Relaxed structures from a DFT study of C on O's site next to Ta on Hf's site in HfO2 (P21/c); at a 3-fold site of O

They can include metastable forms, forms that only their symmetry keeps from distorting, and reference structures, such as a clean host or a free molecule. Many lattices were held, and may come from another functional. Learned potentials proposed many of the starting structures, and made any amorphous part.

A supercell with the defect (1 C, 31 Hf, 63 O and 1 Ta atoms, charge +2, net moment 1 μB), relaxed in r2SCAN:
96
Lattice="1.7293 0 -10.4475 9.3624 0 5.2101 -5.1136 -10.3633 0.0068" pbc="T T T"
O -1.348 -8.628 -9.644
Hf 0.425 -2.368 -9.35
Hf -2.487 -10.147 -8.912
O 4.407 -0.779 -8.652
O -0.749 -6.055 -8.629
O 1.09 -3.915 -7.95
O 1.059 -8.987 -7.921
O 1.581 -6.467 -7.687
O 1.533 -1.337 -7.737
O 3.59 -3.992 -7.415
O -1.76 -9.489 -7.021
Hf 5.158 -5.409 -6.759
Hf -0.062 -5.402 -6.713
Hf 5.081 -0.192 -6.741
Hf 2.198 -7.978 -6.281
Hf 7.34 -2.813 -6.302
Hf 2.15 -2.736 -6.29
O -1.212 -6.919 -6.019
O 3.865 -6.773 -6.011
O 3.879 -1.674 -6.007
O 5.756 -3.94 -5.351
O 0.629 -9.105 -5.319
O 5.722 -9.106 -5.345
O 0.621 -3.906 -5.345
O 1.092 -6.431 -5.097
O 6.235 -6.443 -5.138
O 1.124 -1.261 -5.13
O 6.225 -1.274 -5.12
O 3.003 -3.587 -4.564
O -2.18 -8.664 -4.409
O 2.947 -8.637 -4.427
O 8.09 -3.483 -4.427
Hf 4.662 -2.386 -4.155
Hf -0.46 -7.579 -4.129
Hf 4.658 -7.538 -4.132
Hf 1.754 -10.157 -3.707
Hf -3.353 -10.142 -3.694
Hf 1.757 -4.977 -3.697
Hf 6.879 -4.972 -3.702
O -1.635 -6.06 -3.424
O 3.458 -6.065 -3.381
O 3.417 -0.971 -3.363
O 8.601 -0.875 -3.447
O 0.164 -9.065 -2.714
O 5.298 -9.024 -2.731
O 5.299 -3.852 -2.733
O 0.182 -3.842 -2.741
O 0.675 -6.535 -2.498
O 5.793 -6.511 -2.514
O 0.662 -1.34 -2.522
O 5.78 -1.34 -2.522
O -2.631 -9.537 -1.783
O 2.5 -9.495 -1.828
O 2.488 -4.276 -1.776
O 7.608 -4.313 -1.811
Hf -0.897 -5.422 -1.558
Hf 9.325 -0.2 -1.551
Hf 4.214 -5.388 -1.522
Hf 4.204 -0.255 -1.513
Hf 1.285 -2.738 -1.168
Hf 1.317 -8.021 -1.107
Hf 6.422 -7.988 -1.096
Hf 6.424 -2.8 -1.109
O -2.067 -6.927 -0.825
O 3.019 -6.89 -0.802
O 8.163 -1.724 -0.838
O 3.009 -1.792 -0.694
O -0.267 -9.106 -0.106
O 4.847 -9.102 -0.114
O -0.086 -3.976 -0.085
O 4.849 -3.907 -0.097
O 0.222 -6.458 0.118
O 5.346 -6.433 0.103
O 0.281 -1.278 0.112
O 5.392 -1.224 0.081
O 2.061 -8.642 0.784
O 7.173 -3.452 0.787
Hf -1.373 -7.6 1.084
Hf 3.767 -7.56 1.055
Hf 8.872 -2.368 1.053
Hf 3.882 -2.324 1.17
Hf 0.891 -10.121 1.524
Ta 0.745 -5.109 1.49
Hf 6.022 -4.96 1.498
C 2.008 -3.499 1.679
O 2.482 -6.061 1.795
O 7.724 -0.848 1.789
O 4.442 -9.026 2.485
O 4.517 -3.847 2.518
O 4.873 -6.509 2.699
O 4.961 -1.316 2.736
O 1.652 -9.459 3.417
O 6.79 -4.317 3.41
Hf 8.459 -0.193 3.681
Hf 5.566 -8.006 4.115
O 7.346 -1.746 4.409

A supercell with the defect (1 C, 31 Hf, 63 O and 1 Ta atoms, charge +2, net moment 1 μB), relaxed in HSE06:
96
Lattice="1.7293 0 -10.4475 9.3624 0 5.2101 -5.1136 -10.3633 0.0068" pbc="T T T"
O -1.335 -8.649 -9.664
Hf 0.419 -2.365 -9.351
Hf -2.484 -10.148 -8.913
O -0.76 -6.075 -8.61
O 4.394 -0.797 -8.634
O 1.1 -3.917 -7.959
O 1.07 -8.989 -7.93
O 1.575 -6.461 -7.676
O 1.521 -1.336 -7.731
O 3.593 -3.988 -7.43
O -1.749 -9.471 -7.04
Hf 5.154 -5.414 -6.758
Hf -0.065 -5.402 -6.712
Hf 5.076 -0.192 -6.742
Hf 2.204 -7.977 -6.283
Hf 7.343 -2.815 -6.303
Hf 2.151 -2.73 -6.285
O -1.225 -6.899 -5.999
O 3.859 -6.764 -5.993
O 3.869 -1.661 -5.992
O 5.733 -9.106 -5.353
O 0.63 -3.903 -5.353
O 5.766 -3.94 -5.358
O 0.641 -9.102 -5.328
O 1.082 -6.431 -5.089
O 6.225 -6.446 -5.131
O 1.116 -1.265 -5.126
O 6.213 -1.276 -5.113
O 3.008 -3.594 -4.575
O -2.168 -8.68 -4.428
O 2.957 -8.652 -4.445
O 8.103 -3.502 -4.448
Hf 4.657 -2.386 -4.154
Hf -0.464 -7.577 -4.129
Hf 4.653 -7.537 -4.131
Hf 1.756 -10.155 -3.71
Hf -3.346 -10.141 -3.695
Hf 1.763 -4.976 -3.697
Hf 6.885 -4.972 -3.701
O -1.648 -6.079 -3.404
O 3.448 -6.078 -3.365
O 8.589 -0.891 -3.431
O 3.41 -0.982 -3.349
O 0.176 -9.065 -2.723
O 5.308 -9.026 -2.739
O 5.311 -3.854 -2.741
O 0.194 -3.842 -2.748
O 0.663 -6.533 -2.49
O 5.781 -6.509 -2.507
O 0.653 -1.338 -2.516
O 5.77 -1.338 -2.515
O -2.618 -9.522 -1.802
O 2.511 -9.476 -1.848
O 2.497 -4.261 -1.79
O 7.622 -4.295 -1.832
Hf -0.902 -5.424 -1.557
Hf 9.319 -0.199 -1.552
Hf 4.209 -5.388 -1.521
Hf 4.202 -0.256 -1.514
Hf 1.288 -2.736 -1.172
Hf 1.322 -8.021 -1.109
Hf 6.426 -7.988 -1.096
Hf 6.428 -2.8 -1.11
O -2.079 -6.911 -0.806
O 3.007 -6.873 -0.783
O 8.153 -1.706 -0.819
O 3.001 -1.783 -0.683
O -0.256 -9.103 -0.115
O 4.858 -9.1 -0.122
O -0.066 -3.979 -0.089
O 4.862 -3.905 -0.105
O 0.21 -6.457 0.132
O 5.333 -6.434 0.111
O 0.27 -1.282 0.116
O 5.382 -1.224 0.087
O 2.074 -8.662 0.763
O 7.187 -3.471 0.766
Hf -1.378 -7.602 1.083
Hf 3.761 -7.558 1.056
Hf 8.868 -2.368 1.053
Hf 3.878 -2.322 1.172
Hf 0.896 -10.12 1.522
Ta 0.743 -5.109 1.493
Hf 6.026 -4.958 1.497
C 2.019 -3.523 1.674
O 2.47 -6.08 1.818
O 7.713 -0.866 1.806
O 4.453 -9.028 2.478
O 4.527 -3.848 2.512
O 4.862 -6.509 2.708
O 4.949 -1.315 2.742
O 1.662 -9.443 3.397
O 6.804 -4.297 3.39
Hf 8.453 -0.193 3.679
Hf 5.569 -8.009 4.115
O 7.332 -1.726 4.428

A supercell with the defect (1 C, 31 Hf, 63 O and 1 Ta atoms, charge +2, net moment 1 μB), relaxed in PBEsol:
96
Lattice="1.7293 0 -10.4475 9.3624 0 5.2101 -5.1136 -10.3633 0.0068" pbc="T T T"
O -1.342 -8.631 -9.645
Hf 0.428 -2.364 -9.349
Hf -2.491 -10.142 -8.912
O -0.751 -6.054 -8.627
O 4.399 -0.789 -8.648
O 1.059 -8.989 -7.92
O 1.089 -3.911 -7.944
O 1.581 -6.472 -7.691
O 1.533 -1.336 -7.739
O 3.599 -3.981 -7.431
O -1.758 -9.49 -7.023
Hf 5.161 -5.416 -6.758
Hf -0.06 -5.407 -6.712
Hf 5.083 -0.199 -6.741
Hf 2.197 -7.984 -6.283
Hf 7.337 -2.818 -6.302
Hf 2.144 -2.738 -6.288
O -1.214 -6.921 -6.019
O 3.863 -6.775 -6.01
O 3.876 -1.675 -6.006
O 0.63 -9.107 -5.318
O 5.724 -9.107 -5.341
O 0.62 -3.908 -5.341
O 5.756 -3.942 -5.348
O 1.092 -6.431 -5.1
O 6.235 -6.443 -5.139
O 1.124 -1.261 -5.132
O 6.223 -1.274 -5.122
O 3.006 -3.588 -4.568
O -2.178 -8.663 -4.411
O 2.949 -8.637 -4.427
O 8.092 -3.483 -4.427
Hf 4.663 -2.381 -4.155
Hf -0.457 -7.575 -4.129
Hf 4.659 -7.532 -4.132
Hf 1.752 -10.152 -3.708
Hf -3.355 -10.136 -3.693
Hf 1.755 -4.971 -3.698
Hf 6.877 -4.967 -3.701
O -1.638 -6.06 -3.425
O 3.456 -6.064 -3.381
O 3.415 -0.969 -3.363
O 8.599 -0.875 -3.446
O 0.165 -9.064 -2.713
O 5.298 -9.022 -2.728
O 5.3 -3.851 -2.732
O 0.182 -3.841 -2.738
O 0.674 -6.537 -2.503
O 5.791 -6.511 -2.515
O 0.662 -1.342 -2.523
O 5.78 -1.34 -2.525
O -2.628 -9.536 -1.786
O 2.501 -9.495 -1.829
O 2.49 -4.275 -1.78
O 7.61 -4.314 -1.811
Hf -0.897 -5.427 -1.559
Hf 9.326 -0.205 -1.55
Hf 4.215 -5.392 -1.521
Hf 4.207 -0.26 -1.513
Hf 1.283 -2.743 -1.163
Hf 1.315 -8.025 -1.108
Hf 6.419 -7.993 -1.095
Hf 6.422 -2.804 -1.11
O -2.068 -6.927 -0.822
O 3.017 -6.89 -0.801
O 8.163 -1.726 -0.837
O 3.008 -1.79 -0.694
O -0.266 -9.106 -0.106
O 4.847 -9.104 -0.11
O -0.09 -3.975 -0.086
O 4.851 -3.907 -0.097
O 0.223 -6.456 0.112
O 5.344 -6.432 0.102
O 0.279 -1.275 0.11
O 5.395 -1.221 0.078
O 2.062 -8.641 0.783
O 7.174 -3.45 0.787
Hf -1.367 -7.593 1.085
Hf 3.767 -7.553 1.058
Hf 8.873 -2.364 1.055
Hf 3.884 -2.321 1.169
Hf 0.889 -10.116 1.523
Ta 0.739 -5.103 1.487
Hf 6.019 -4.955 1.497
C 2.017 -3.504 1.676
O 2.482 -6.061 1.801
O 7.724 -0.847 1.79
O 4.442 -9.025 2.488
O 4.511 -3.847 2.519
O 4.875 -6.511 2.699
O 4.961 -1.317 2.735
O 1.654 -9.461 3.416
O 6.788 -4.317 3.407
Hf 8.462 -0.199 3.682
Hf 5.565 -8.012 4.117
O 7.344 -1.746 4.411

A supercell with the defect (1 C, 31 Hf, 63 O and 1 Ta atoms, charge +2, net moment 1 μB), relaxed in RPBE:
96
Lattice="1.7293 0 -10.4475 9.3624 0 5.2101 -5.1136 -10.3633 0.0068" pbc="T T T"
O -1.37 -8.589 -9.607
Hf 0.432 -2.371 -9.347
Hf -2.49 -10.145 -8.91
O -0.723 -6.015 -8.664
O 4.424 -0.754 -8.682
O 1.044 -8.98 -7.91
O 1.078 -3.908 -7.934
O 1.6 -6.469 -7.698
O 1.546 -1.337 -7.743
O 3.592 -3.982 -7.421
O -1.781 -9.523 -6.99
Hf 5.164 -5.407 -6.764
Hf -0.06 -5.403 -6.713
Hf 5.084 -0.195 -6.742
Hf 2.194 -7.978 -6.279
Hf 7.339 -2.812 -6.301
Hf 2.144 -2.739 -6.288
O -1.186 -6.96 -6.057
O 3.871 -6.783 -6.036
O 3.89 -1.691 -6.026
O 0.615 -9.112 -5.309
O 5.707 -9.107 -5.335
O 0.607 -3.912 -5.331
O 5.741 -3.942 -5.345
O 1.105 -6.428 -5.107
O 6.249 -6.438 -5.148
O 1.135 -1.257 -5.134
O 6.239 -1.272 -5.13
O 2.998 -3.582 -4.552
O -2.201 -8.633 -4.375
O 2.928 -8.608 -4.396
O 8.066 -3.446 -4.39
Hf 4.665 -2.385 -4.157
Hf -0.455 -7.581 -4.129
Hf 4.661 -7.536 -4.133
Hf 1.752 -10.158 -3.706
Hf -3.359 -10.142 -3.689
Hf 1.751 -4.978 -3.693
Hf 6.875 -4.971 -3.702
O -1.61 -6.024 -3.462
O 8.623 -0.843 -3.481
O 3.472 -6.044 -3.403
O 3.425 -0.955 -3.382
O 0.146 -9.065 -2.706
O 5.282 -9.018 -2.721
O 5.284 -3.85 -2.725
O 0.166 -3.84 -2.729
O 0.69 -6.543 -2.509
O 5.808 -6.515 -2.523
O 0.675 -1.347 -2.528
O 5.794 -1.344 -2.532
O 2.477 -9.53 -1.794
O 7.582 -4.352 -1.773
O -2.654 -9.568 -1.749
O 2.469 -4.303 -1.745
Hf -0.894 -5.422 -1.56
Hf 9.329 -0.202 -1.55
Hf 4.217 -5.389 -1.521
Hf 4.206 -0.256 -1.512
Hf 1.282 -2.744 -1.157
Hf 1.312 -8.023 -1.106
Hf 6.419 -7.99 -1.096
Hf 6.42 -2.8 -1.109
O -2.044 -6.961 -0.858
O 8.187 -1.762 -0.872
O 3.039 -6.923 -0.832
O 3.023 -1.812 -0.714
O -0.282 -9.111 -0.096
O 4.833 -9.108 -0.103
O -0.112 -3.973 -0.078
O 4.833 -3.911 -0.09
O 0.239 -6.452 0.101
O 5.361 -6.43 0.094
O 0.297 -1.272 0.11
O 5.408 -1.22 0.072
O 2.037 -8.607 0.819
O 7.147 -3.413 0.824
Hf -1.365 -7.595 1.085
Hf 3.771 -7.561 1.054
Hf 8.873 -2.367 1.056
Hf 3.882 -2.329 1.164
Hf 0.886 -10.121 1.527
Ta 0.749 -5.1 1.482
Hf 6.019 -4.961 1.497
C 1.998 -3.473 1.676
O 2.503 -6.029 1.761
O 7.747 -0.812 1.757
O 4.426 -9.021 2.496
O 4.503 -3.844 2.522
O 4.888 -6.512 2.69
O 4.977 -1.319 2.73
O 6.761 -4.358 3.447
O 1.633 -9.49 3.451
Hf 8.464 -0.195 3.683
Hf 5.564 -8.005 4.118
O 7.374 -1.785 4.375
